Relaxed structures from a DFT study of an O vacancy holding one H in amorphous In-Ga-Zn oxide (In:Ga:Zn = 1:3:2)

They can include metastable forms and reference structures, such as a clean host or a free molecule. Learned potentials proposed many of the starting structures, and made any amorphous part.

A periodic cell (Ga36HIn12O95Zn24, charge +1), relaxed in r2SCAN:
168
Lattice="12.9295 0 0 0 12.9295 0 0 0 12.9295" pbc="T T T"
Ga 4.024 6.641 0.062
Ga 1.018 7.77 0.1
O 1.77 11.473 0.101
O 6.778 1.889 0.454
O 2.113 2.014 0.483
Ga 3.912 1.955 0.611
O 5.503 7.562 0.658
O 4.644 10.448 0.76
O 4.276 0.163 0.939
In 8.332 3.375 0.877
O 0.366 6.253 0.883
O 6.21 4.945 0.972
Ga 7.22 6.554 1.127
O 3.282 5.619 1.392
In 11.275 6.091 1.365
Ga 11.024 9.709 1.41
O 1.482 8.766 1.625
O 0.203 0.711 1.657
Ga 1.324 10.619 1.682
O 7.24 12.138 1.684
O 10.277 12.61 1.685
O 8.733 5.123 1.936
O 12.406 10.829 1.999
Ga 6.826 1.005 2.061
O 4.371 2.95 2.107
Ga 4.751 4.74 2.082
Zn 1.484 5.27 2.144
O 10.797 7.961 2.128
Ga 1.36 2.03 2.162
O 9.328 9.964 2.156
Ga 8.875 11.67 2.446
In 4.95 11.64 2.507
O 8.304 1.993 2.574
O 7.423 7.659 2.591
Ga 11.903 12.696 2.58
O 0.715 3.616 2.691
O 2.635 11.406 2.781
Ga 9.096 8.297 3.114
O 11.267 5.102 3.208
Ga 2.172 8.07 3.248
O 5.627 0.646 3.439
Zn 5.638 7.611 3.505
O 3.936 8.433 3.465
O 5.236 5.636 3.569
O 2.295 1.352 3.661
O 11.135 1.452 3.717
Zn 12.04 3.359 3.714
Ga 9.297 4.954 3.674
Zn 4.093 1.999 3.798
O 1.561 6.42 3.806
Ga 9.308 1.353 4.002
Ga 1.835 12.522 4.009
O 9.062 12.384 4.134
O 12.894 12.496 4.221
H 9.738 3.542 4.334
O 9.486 6.732 4.293
O 5.448 10.7 4.261
O 1.593 9.39 4.401
Zn 11.483 6.487 4.623
O 8.93 9.343 4.692
In 3.6 9.953 4.983
Zn 6.985 9.83 5.111
In 5.764 4.604 5.203
Zn 6.259 1.128 5.306
O 5.009 2.709 5.321
O 7.87 4.838 5.251
O 6.433 7.934 5.319
Ga 12.079 0.814 5.411
O 8.12 1.756 5.385
O 2.741 11.938 5.509
O 12.392 2.721 5.593
Ga 1.489 5.838 5.566
Zn 8.004 6.861 5.615
O 12.628 5.357 5.781
O 11.64 8.061 5.78
Zn 0.398 9.051 5.777
Ga 9.418 11.737 5.877
O 2.385 4.351 6.137
Ga 9.989 8.847 6.13
O 10.534 0.263 6.268
Ga 8.304 3.328 6.307
O 7.686 11.22 6.317
O 0.568 0.624 6.711
In 1.334 2.612 6.75
Ga 11.645 3.99 6.83
O 1.288 7.305 6.769
Zn 5.191 7.607 6.831
O 3.857 8.959 6.763
O 10.437 10.488 6.788
O 5.093 5.589 6.854
Ga 1.514 11.965 6.901
O 5.884 0.513 7.122
O 8.956 7.695 7.108
O 0.466 10.498 7.052
O 9.909 3.097 7.226
Zn 3.91 4.016 7.345
O 10.739 5.499 7.435
O 7.057 3.509 7.63
In 12.307 6.822 7.618
Zn 3.999 0.505 7.67
Zn 9.912 1.232 7.819
O 3.067 2.234 7.846
Ga 6.986 12.054 7.762
Zn 2.485 8.337 7.942
O 12.91 3.474 8.157
O 2.7 12.137 8.282
In 11.824 10.487 8.431
Zn 6.312 5.274 8.481
O 6.25 7.574 8.457
O 8.488 12.854 8.48
Zn 6.301 2.025 8.588
Zn 9.522 4.661 8.593
Ga 8.115 7.6 8.721
O 12.034 8.471 8.833
O 5.937 11.11 8.947
O 4.761 4.192 9.176
O 8.1 5.803 9.297
O 3.232 7.041 9.364
O 4.764 0.956 9.541
O 10.677 0.954 9.571
Zn 6.143 9.219 9.581
O 2.245 9.499 9.554
O 12.751 6.021 9.67
Ga 0.378 4.287 9.795
Ga 2.025 11.331 9.815
O 0.192 11.595 9.837
O 8.073 9.01 9.86
Ga 3.595 5.386 10.001
O 10.477 10.909 9.954
Ga 9.489 12.44 10.001
In 3.157 2.253 10.112
O 2.199 4.153 10.098
Ga 5.042 12.14 10.148
In 12.631 0.892 10.21
O 7.193 1.835 10.279
O 10.014 3.952 10.306
Ga 12.022 7.58 10.476
Ga 3.252 8.42 10.617
O 1.699 0.886 10.705
O 10.23 7.371 10.767
Zn 8.76 2.588 10.869
O 12.652 3.023 11.007
O 3.488 11.597 10.956
O 4.928 9.041 11.075
In 9.062 5.713 11.325
Zn 11.834 11.002 11.459
O 4.511 5.574 11.582
Ga 6.156 1.393 11.691
In 9.049 8.913 11.699
O 5.915 12.506 11.721
O 8.909 12.7 11.712
Ga 11.123 3.542 11.79
O 12.905 8.502 11.765
O 4.614 2.517 11.881
O 7.756 4.111 11.889
Zn 5.856 4.309 12.001
O 12.089 12.896 12.041
O 2.704 7.683 12.237
O 9.925 2.373 12.631
O 10.711 5.086 12.646
O 7.375 9.863 12.575
O 10.658 9.947 12.583
Zn 7.499 11.744 12.588
Zn 1.008 0.402 12.745
O 8.266 7.092 12.66
Zn 10.374 0.447 12.836
Ga 5.695 9.21 12.777
Ga 3.6 11.697 12.8

A periodic cell (Ga36HIn12O95Zn24, charge +1), relaxed in HSE06:
168
Lattice="12.9295 0 0 0 12.9295 0 0 0 12.9295" pbc="T T T"
Ga 4.037 6.638 0.067
Ga 1.041 7.765 0.095
O 1.781 11.472 0.106
O 6.777 1.891 0.46
O 2.109 2.005 0.493
Ga 3.903 1.953 0.611
O 5.5 7.578 0.654
O 4.658 10.465 0.756
O 4.275 0.163 0.932
In 8.351 3.352 0.883
O 0.382 6.252 0.875
O 6.156 4.978 0.963
Ga 7.21 6.543 1.133
O 3.277 5.633 1.397
In 11.313 6.104 1.359
Ga 11.023 9.705 1.4
O 1.49 8.759 1.624
O 0.195 0.713 1.657
Ga 1.331 10.609 1.676
O 7.264 12.137 1.677
O 10.291 12.603 1.692
O 8.65 5.087 1.956
O 12.413 10.815 1.987
Ga 6.835 0.99 2.055
O 4.352 2.959 2.097
Ga 4.731 4.745 2.092
Zn 1.485 5.263 2.148
O 10.785 7.955 2.102
Ga 1.354 2.024 2.166
O 9.345 9.969 2.17
Ga 8.887 11.671 2.449
In 4.931 11.643 2.507
O 8.319 1.968 2.563
O 7.423 7.66 2.584
Ga 11.916 12.679 2.573
O 0.711 3.608 2.691
O 2.628 11.404 2.775
Ga 9.091 8.297 3.106
O 11.244 5.105 3.181
Ga 2.173 8.064 3.25
O 5.633 0.636 3.424
Zn 5.633 7.599 3.511
O 3.93 8.429 3.47
O 2.301 1.337 3.647
O 5.229 5.623 3.579
O 11.134 1.461 3.726
Zn 12.033 3.37 3.715
Ga 9.281 4.959 3.662
Zn 4.1 1.991 3.778
O 1.565 6.417 3.81
Ga 9.313 1.346 4
Ga 1.833 12.516 4.006
O 9.072 12.38 4.138
O 5.428 10.699 4.248
O 12.892 12.497 4.21
O 9.481 6.731 4.279
H 9.736 3.562 4.353
O 1.594 9.376 4.404
Zn 11.459 6.483 4.627
O 8.925 9.33 4.691
In 3.596 9.938 4.981
Zn 6.981 9.846 5.107
In 5.769 4.597 5.202
Zn 6.266 1.143 5.306
O 5.021 2.712 5.293
O 7.86 4.843 5.253
O 6.434 7.946 5.313
Ga 12.082 0.823 5.399
O 8.129 1.771 5.374
O 2.727 11.913 5.499
O 12.394 2.725 5.6
Ga 1.467 5.836 5.566
Zn 8.006 6.875 5.605
O 12.609 5.355 5.762
O 11.632 8.062 5.786
Zn 0.387 9.059 5.774
Ga 9.427 11.743 5.883
O 2.361 4.355 6.147
Ga 9.985 8.851 6.129
O 10.546 0.263 6.265
Ga 8.314 3.338 6.299
O 7.695 11.232 6.321
O 0.589 0.631 6.676
O 3.846 8.937 6.745
In 1.328 2.616 6.76
Ga 11.651 3.998 6.832
O 5.104 5.583 6.842
O 1.268 7.293 6.776
Zn 5.205 7.608 6.828
O 10.438 10.487 6.786
Ga 1.511 11.966 6.894
O 0.453 10.51 7.049
O 5.887 0.516 7.125
O 8.957 7.697 7.107
O 9.913 3.115 7.224
Zn 3.889 4.043 7.352
O 10.765 5.502 7.461
O 7.069 3.504 7.624
In 12.304 6.835 7.629
Zn 3.995 0.516 7.677
Zn 9.932 1.243 7.811
O 3.057 2.243 7.847
Ga 6.995 12.066 7.764
Zn 2.496 8.309 7.943
O 12.918 3.487 8.154
O 2.696 12.135 8.272
In 11.829 10.48 8.43
Zn 6.318 5.261 8.473
O 6.26 7.591 8.453
O 8.49 12.875 8.482
Zn 6.315 2.021 8.589
Zn 9.536 4.668 8.608
Ga 8.114 7.594 8.717
O 12.019 8.47 8.846
O 5.954 11.128 8.957
O 4.751 4.209 9.168
O 8.105 5.806 9.303
O 3.236 7.033 9.374
O 4.753 0.961 9.543
O 10.706 0.949 9.554
Zn 6.17 9.231 9.591
O 2.263 9.488 9.553
O 12.761 6.025 9.673
Ga 0.38 4.29 9.797
Ga 2.031 11.311 9.798
O 0.206 11.592 9.83
O 8.097 8.987 9.871
O 10.491 10.93 9.931
Ga 3.591 5.382 10.015
Ga 9.504 12.455 9.989
In 3.149 2.253 10.105
O 2.199 4.148 10.101
Ga 5.04 12.149 10.148
In 12.634 0.886 10.223
O 7.178 1.856 10.295
O 9.998 3.963 10.33
Ga 12.024 7.573 10.486
Ga 3.269 8.414 10.617
O 1.687 0.919 10.703
O 10.245 7.348 10.816
Zn 8.742 2.602 10.9
O 12.633 3.038 11.002
O 3.484 11.608 10.95
O 4.935 9.051 11.073
In 9.054 5.708 11.344
Zn 11.818 11.004 11.449
O 4.506 5.571 11.587
Ga 6.147 1.394 11.701
In 9.043 8.884 11.716
O 5.918 12.512 11.714
O 8.922 12.699 11.697
Ga 11.115 3.551 11.8
O 12.914 8.481 11.772
O 4.606 2.51 11.885
O 7.754 4.116 11.924
Zn 5.844 4.298 12.025
O 12.09 12.891 12.038
O 2.722 7.684 12.237
O 9.927 2.371 12.636
O 7.377 9.861 12.559
O 10.649 9.931 12.576
Zn 7.506 11.744 12.574
O 10.684 5.067 12.693
O 8.248 7.08 12.662
Zn 1.008 0.397 12.752
Zn 10.375 0.444 12.838
Ga 5.698 9.216 12.775
Ga 3.604 11.698 12.794

A periodic cell (Ga36HIn12O95Zn24, charge -1), relaxed in r2SCAN:
168
Lattice="12.9295 0 0 0 12.9295 0 0 0 12.9295" pbc="T T T"
O 10.444 4.702 0.013
Ga 3.995 6.627 0.026
O 1.749 11.53 0.185
O 0.383 6.346 0.432
O 6.882 1.919 0.516
O 1.933 2.087 0.548
O 5.444 7.653 0.528
Ga 3.731 2.027 0.644
In 11.257 6.413 0.827
O 4.623 10.527 0.778
In 8.688 3.309 0.927
O 4.165 0.252 0.973
O 5.866 5.143 1.092
Ga 6.988 6.645 1.129
O 3.095 5.902 1.48
O 1.56 8.829 1.513
Ga 11.093 9.823 1.523
O 7.216 12.166 1.733
O 10.335 12.331 1.715
O 0.092 0.792 1.752
Ga 1.367 10.668 1.772
Zn 1.204 5.387 1.919
O 4.009 3.106 2.125
O 11.398 8.091 2.062
O 12.488 10.884 2.145
Ga 6.909 1.125 2.168
O 9.283 9.804 2.18
Ga 1.243 2.119 2.273
Ga 4.423 4.887 2.252
O 8.409 4.896 2.282
O 8.638 1.751 2.494
Ga 8.825 11.571 2.462
In 4.973 11.734 2.522
O 7.145 7.66 2.652
Ga 11.905 12.694 2.74
O 0.689 3.764 2.751
O 11.318 5.497 2.814
O 2.699 11.427 2.859
Ga 2.076 8.065 3.158
Ga 8.679 8.412 3.293
O 5.619 0.677 3.474
O 3.824 8.299 3.515
In 6.744 3.851 3.617
O 2.272 1.412 3.718
Ga 9.595 5.213 3.675
O 1.122 6.567 3.684
Zn 4.094 2.073 3.793
Zn 11.73 7.149 3.83
Zn 5.482 7.438 3.762
O 11.139 1.17 3.878
O 5.092 5.443 3.871
Zn 12.151 3.954 3.976
Ga 9.348 1.137 4.088
Ga 1.899 12.568 4.081
O 9.534 7.033 4.197
O 8.973 12.22 4.175
H 10.341 3.84 4.337
O 1.502 9.407 4.31
O 5.362 10.693 4.256
O 0.077 12.438 4.334
O 8.8 9.528 4.792
In 3.517 9.936 4.926
O 8.149 4.765 5.149
O 5.106 2.859 5.217
O 6.425 8.048 5.348
Zn 6.834 9.944 5.285
Zn 6.218 1.241 5.386
O 8.141 1.76 5.354
Ga 1.323 5.834 5.429
Ga 12.142 0.75 5.511
O 12.591 2.645 5.563
O 12.506 5.233 5.614
O 11.644 8.011 5.629
O 2.75 11.917 5.579
Zn 0.348 9.085 5.739
O 2.504 4.495 5.82
Zn 4.489 4.634 5.766
Zn 7.494 6.494 5.877
Ga 9.403 11.474 5.878
Ga 9.874 8.55 5.985
Ga 8.467 3.311 6.285
O 10.611 12.893 6.324
O 7.622 11.304 6.436
In 1.528 2.688 6.672
O 1.157 7.233 6.723
O 3.745 8.852 6.665
Ga 11.728 3.888 6.83
O 5.729 5.771 6.761
O 10.32 10.171 6.831
O 0.573 0.606 6.875
O 10.127 2.875 7.032
O 8.887 7.411 7.03
Zn 5.231 7.72 6.953
Ga 1.503 11.951 6.968
O 0.448 10.451 7.076
O 5.924 0.699 7.237
In 12.164 6.774 7.522
O 10.778 5.299 7.618
Zn 4.016 0.471 7.713
Zn 10.024 1.092 7.79
O 3.034 2.108 7.874
O 7.607 3.524 7.898
Zn 2.455 8.141 7.872
Ga 7.04 12.256 7.86
O 0.192 3.6 8.076
O 2.781 11.998 8.294
Zn 6.453 5.122 8.433
O 6.381 8.019 8.439
In 11.751 10.396 8.386
Zn 9.368 4.491 8.599
O 8.591 12.881 8.58
Ga 8.151 7.617 8.697
Zn 6.146 2.306 8.764
O 11.732 8.344 8.843
O 6.075 11.258 9.079
O 3.51 6.917 9.215
O 5.089 4.037 9.298
O 8.118 5.889 9.428
O 2.329 9.309 9.472
O 4.707 0.947 9.625
O 10.798 0.903 9.573
O 12.874 6.088 9.667
Zn 6.474 9.449 9.72
Ga 0.478 4.337 9.761
Ga 2.091 11.12 9.766
O 0.284 11.471 9.799
Ga 3.811 5.241 9.897
In 3.089 2.217 10.041
O 8.369 8.853 10.027
O 10.58 10.884 10.001
O 2.306 4.164 10.07
Ga 9.601 12.416 10.067
In 12.722 0.737 10.2
Ga 5.014 12.169 10.232
O 7.109 1.814 10.382
O 9.917 3.936 10.368
Ga 12.107 7.576 10.496
Ga 3.497 8.312 10.456
O 1.711 0.898 10.823
O 12.671 3.086 10.937
Zn 8.68 2.536 10.969
O 5.048 9.126 11.003
O 3.469 11.502 10.982
In 8.998 5.663 11.411
Zn 12.034 10.795 11.457
O 4.512 5.531 11.589
O 10.622 7.156 11.564
O 0.085 8.783 11.577
Ga 11.119 3.443 11.745
O 8.936 12.61 11.746
Ga 6.1 1.41 11.836
O 5.834 12.515 11.847
In 9.123 8.874 11.945
O 4.574 2.539 11.987
O 12.142 12.752 12.041
O 7.725 4.12 12.098
O 2.788 7.732 12.084
Zn 5.809 4.241 12.195
O 9.993 2.16 12.531
O 7.372 9.886 12.59
Zn 7.473 11.792 12.641
O 10.696 9.993 12.689
Ga 1.112 7.963 12.847
Ga 5.645 9.322 12.752
Ga 3.56 11.769 12.821
Zn 10.439 0.242 12.884
Zn 0.931 0.437 12.857
O 8.346 7.04 12.887

A periodic cell (Ga36HIn12O95Zn24, charge -1), relaxed in HSE06:
168
Lattice="12.9295 0 0 0 12.9295 0 0 0 12.9295" pbc="T T T"
O 10.452 4.71 0.01
Ga 3.978 6.619 0.019
O 1.747 11.524 0.183
O 0.399 6.335 0.435
O 6.886 1.904 0.525
O 1.94 2.068 0.546
O 5.407 7.674 0.513
Ga 3.732 2.019 0.653
In 11.291 6.383 0.839
O 4.624 10.54 0.772
In 8.701 3.28 0.931
O 4.168 0.243 0.956
O 5.888 5.165 1.115
Ga 6.944 6.704 1.094
O 3.115 5.877 1.471
O 1.557 8.821 1.51
Ga 11.089 9.803 1.508
O 0.039 0.817 1.714
O 7.239 12.127 1.725
O 10.323 12.338 1.719
Ga 1.355 10.658 1.76
Zn 1.232 5.381 1.931
O 11.415 8.078 2.03
Ga 6.918 1.054 2.142
O 4.03 3.105 2.114
O 12.476 10.88 2.119
O 9.299 9.792 2.201
Ga 1.222 2.104 2.251
O 8.465 4.822 2.307
Ga 4.441 4.878 2.264
O 8.6 1.746 2.515
Ga 8.84 11.555 2.477
In 4.938 11.736 2.525
O 7.141 7.651 2.645
O 0.69 3.751 2.731
Ga 11.894 12.703 2.726
O 11.337 5.499 2.82
O 2.683 11.421 2.838
Ga 2.081 8.071 3.161
Ga 8.664 8.406 3.302
O 5.627 0.681 3.434
O 3.826 8.327 3.5
In 6.815 3.884 3.577
O 2.261 1.375 3.654
Ga 9.631 5.2 3.69
O 1.167 6.559 3.689
Zn 4.084 2.069 3.772
Zn 11.689 7.172 3.828
Zn 5.466 7.434 3.776
O 11.126 1.174 3.877
O 5.049 5.457 3.886
Zn 12.18 3.955 3.981
Ga 9.339 1.135 4.098
Ga 1.885 12.554 4.066
O 9.548 7.033 4.163
O 8.977 12.217 4.183
O 1.504 9.4 4.314
O 5.342 10.705 4.251
O 0.063 12.445 4.303
H 10.369 3.816 4.351
O 8.789 9.52 4.794
In 3.515 9.926 4.931
O 8.22 4.796 5.164
O 6.435 8.06 5.339
Zn 6.83 9.969 5.278
Zn 6.202 1.354 5.405
O 8.149 1.772 5.375
O 4.824 2.705 5.391
Ga 1.316 5.845 5.437
Ga 12.151 0.762 5.495
O 12.608 2.653 5.572
O 12.503 5.243 5.612
O 11.63 8.026 5.634
O 2.732 11.889 5.554
Zn 4.497 4.59 5.74
Zn 0.345 9.093 5.742
O 2.483 4.516 5.856
Zn 7.509 6.505 5.881
Ga 9.405 11.506 5.898
Ga 9.872 8.583 5.999
Ga 8.5 3.331 6.283
O 10.615 12.918 6.315
O 7.629 11.313 6.449
O 3.747 8.821 6.645
In 1.537 2.719 6.686
O 5.746 5.758 6.732
O 1.138 7.242 6.73
O 0.594 0.608 6.833
Ga 11.741 3.903 6.831
O 10.331 10.198 6.827
Zn 5.252 7.708 6.938
O 10.147 2.892 7.039
O 8.892 7.44 7.04
Ga 1.514 11.959 6.96
O 0.446 10.467 7.071
O 5.942 0.725 7.269
In 12.163 6.784 7.529
O 10.796 5.311 7.629
Zn 4.025 0.526 7.723
Zn 10.038 1.106 7.79
O 2.959 2.092 7.945
O 7.634 3.551 7.89
Zn 2.472 8.116 7.871
Ga 7.046 12.276 7.864
O 0.203 3.631 8.076
O 2.799 12.004 8.276
Zn 6.466 5.136 8.415
O 6.384 8.005 8.441
In 11.767 10.386 8.38
Zn 9.381 4.509 8.61
O 8.605 12.883 8.578
Ga 8.155 7.626 8.708
Zn 6.147 2.331 8.78
O 11.736 8.344 8.847
O 6.076 11.278 9.08
O 3.505 6.9 9.232
O 5.105 4.062 9.282
O 8.136 5.907 9.445
O 2.345 9.306 9.464
O 10.821 0.89 9.564
O 4.687 0.968 9.658
O 12.878 6.095 9.677
Zn 6.46 9.456 9.699
Ga 2.113 11.113 9.74
Ga 0.485 4.346 9.769
O 0.307 11.463 9.78
Ga 3.82 5.226 9.911
O 8.366 8.876 10.019
O 10.605 10.892 9.978
In 3.047 2.202 10.069
O 2.313 4.159 10.098
Ga 9.616 12.412 10.054
In 12.72 0.678 10.196
Ga 5.015 12.188 10.232
O 7.104 1.827 10.396
O 9.906 3.936 10.382
Ga 12.092 7.566 10.5
Ga 3.492 8.301 10.455
O 1.679 0.898 10.845
O 12.668 3.112 10.941
Zn 8.673 2.544 10.989
O 5.036 9.127 10.992
O 3.471 11.515 10.975
In 8.997 5.652 11.425
Zn 12.021 10.768 11.454
O 4.526 5.528 11.598
O 10.605 7.149 11.561
O 0.069 8.766 11.587
Ga 11.119 3.45 11.745
O 8.948 12.603 11.728
Ga 6.094 1.411 11.841
O 5.852 12.519 11.836
In 9.103 8.855 11.934
O 4.584 2.542 12.01
O 12.133 12.719 12.028
O 7.737 4.112 12.127
O 2.777 7.722 12.078
Zn 5.815 4.239 12.233
O 10.002 2.165 12.541
O 7.363 9.87 12.582
Zn 7.485 11.775 12.622
Ga 5.629 9.338 12.735
O 10.663 9.972 12.684
Ga 1.108 7.954 12.848
Ga 3.549 11.765 12.815
Zn 10.441 0.233 12.878
Zn 0.919 0.426 12.851
O 8.303 7.041 12.853

A periodic cell (Ga36In12O96Zn24), relaxed in r2SCAN:
168
Lattice="12.9295 0 0 0 12.9295 0 0 0 12.9295" pbc="T T T"
Ga 3.925 6.59 0.023
O 8.322 7.001 0.008
O 10.36 4.674 0.113
O 1.765 11.529 0.209
O 6.907 1.819 0.532
O 0.343 6.317 0.501
O 5.354 7.631 0.572
Ga 3.836 1.999 0.699
O 2.044 2.128 0.661
O 4.61 10.493 0.81
In 8.606 3.307 0.937
In 11.222 6.358 0.919
O 4.219 0.209 1.022
O 5.895 5.114 1.083
Ga 6.917 6.68 1.132
O 3.063 5.779 1.459
O 1.525 8.825 1.544
Ga 11.111 9.741 1.577
O 0.214 0.717 1.803
Ga 1.345 10.675 1.788
O 7.281 12.058 1.778
O 10.31 12.459 1.759
Zn 1.157 5.342 1.987
Ga 6.91 0.928 2.124
O 4.369 3.027 2.164
Ga 4.442 4.864 2.212
O 11.38 8.019 2.151
O 12.459 10.875 2.166
Ga 1.274 2.1 2.345
O 9.333 9.823 2.263
O 8.211 4.773 2.445
Ga 8.913 11.592 2.592
In 4.918 11.669 2.568
O 7.13 7.678 2.663
O 8.247 2.055 2.755
O 0.641 3.714 2.819
Ga 11.914 12.7 2.757
O 11.197 5.38 2.893
O 2.684 11.414 2.886
Ga 2.015 8.061 3.198
Ga 8.681 8.404 3.327
O 5.668 0.632 3.502
O 3.772 8.243 3.568
O 1.105 6.533 3.699
O 2.344 1.401 3.781
Zn 4.158 1.982 3.815
In 6.772 3.997 3.791
Ga 9.511 5.15 3.78
O 5.142 5.426 3.825
Zn 5.479 7.492 3.771
O 11.204 1.182 3.855
Zn 12.026 3.757 4.007
Zn 11.64 7.024 3.951
Ga 9.436 1.505 4.143
Ga 1.903 12.55 4.125
O 9.486 6.996 4.218
O 9.029 12.41 4.219
O 1.473 9.406 4.348
O 5.327 10.658 4.29
O 0.089 12.43 4.373
O 10.062 3.509 4.558
O 8.758 9.535 4.81
O 5.39 2.943 4.993
In 3.49 9.895 4.982
O 8.021 4.866 5.251
Zn 6.835 9.972 5.322
Zn 6.343 1.149 5.407
Ga 1.288 5.777 5.437
O 6.355 8.089 5.396
O 8.165 1.779 5.486
Ga 12.172 0.747 5.552
O 12.467 5.216 5.602
O 2.763 11.891 5.614
O 12.616 2.618 5.651
O 11.588 8.031 5.686
O 2.517 4.45 5.797
Zn 4.462 4.661 5.752
Zn 0.305 9.078 5.761
Ga 9.405 11.641 5.907
Zn 7.465 6.6 5.957
Ga 9.85 8.659 6.055
Ga 8.662 3.375 6.263
O 10.659 0.042 6.408
O 7.601 11.404 6.399
O 1.131 7.193 6.729
O 3.701 8.86 6.738
In 1.518 2.662 6.76
O 5.648 5.776 6.781
O 10.3 10.287 6.847
O 0.613 0.581 6.923
Ga 11.722 3.901 6.863
Zn 5.173 7.717 7.021
Ga 1.519 11.919 7.007
O 8.868 7.494 7.074
O 0.454 10.423 7.119
O 5.915 0.717 7.256
O 10.166 2.901 7.299
O 10.745 5.332 7.613
In 12.141 6.784 7.554
Zn 4.022 0.448 7.773
Zn 10.037 1.098 7.903
O 3.095 2.125 7.888
O 7.637 3.556 7.862
Zn 2.389 8.121 7.903
Ga 7.033 12.259 7.891
O 0.2 3.642 8.121
O 2.793 11.98 8.339
Zn 6.473 5.101 8.407
In 11.747 10.406 8.42
O 6.368 7.967 8.483
Zn 9.394 4.45 8.649
O 8.607 12.822 8.609
Zn 6.218 2.325 8.745
Ga 8.151 7.606 8.756
O 11.706 8.351 8.879
O 6.061 11.234 9.08
O 3.481 6.906 9.225
O 5.117 4.027 9.337
O 8.131 5.875 9.46
O 2.282 9.288 9.513
O 4.731 0.93 9.67
O 10.769 0.891 9.706
O 12.859 6.093 9.716
Zn 6.44 9.419 9.741
Ga 0.471 4.343 9.824
Ga 2.084 11.099 9.801
O 0.284 11.486 9.833
Ga 3.812 5.229 9.886
In 3.124 2.214 10.078
O 2.312 4.149 10.09
O 8.342 8.854 10.077
O 10.592 10.851 10.06
Ga 9.587 12.363 10.115
In 12.718 0.717 10.271
Ga 5.015 12.139 10.256
O 7.155 1.782 10.37
O 9.934 3.936 10.441
Ga 12.072 7.571 10.532
Ga 3.453 8.285 10.481
O 1.711 0.94 10.901
Zn 8.731 2.484 10.971
O 12.664 3.11 11.028
O 5.01 9.097 11.026
O 3.467 11.493 11.011
In 8.973 5.644 11.439
Zn 12.037 10.769 11.518
O 4.497 5.532 11.588
O 10.597 7.128 11.612
O 0.046 8.776 11.626
Ga 6.139 1.368 11.814
Ga 11.104 3.439 11.836
O 8.918 12.575 11.788
O 5.86 12.473 11.864
O 4.621 2.505 12.012
In 9.12 8.842 11.986
O 7.701 4.077 12.1
Zn 5.796 4.239 12.144
O 2.725 7.698 12.103
O 12.172 12.728 12.111
O 9.969 2.145 12.609
O 7.349 9.809 12.645
Zn 7.486 11.707 12.678
Ga 5.609 9.287 12.77
O 10.681 9.966 12.755
Ga 3.573 11.747 12.846
Zn 10.445 0.209 12.884
Zn 0.992 0.461 12.887
Ga 1.059 7.938 12.894
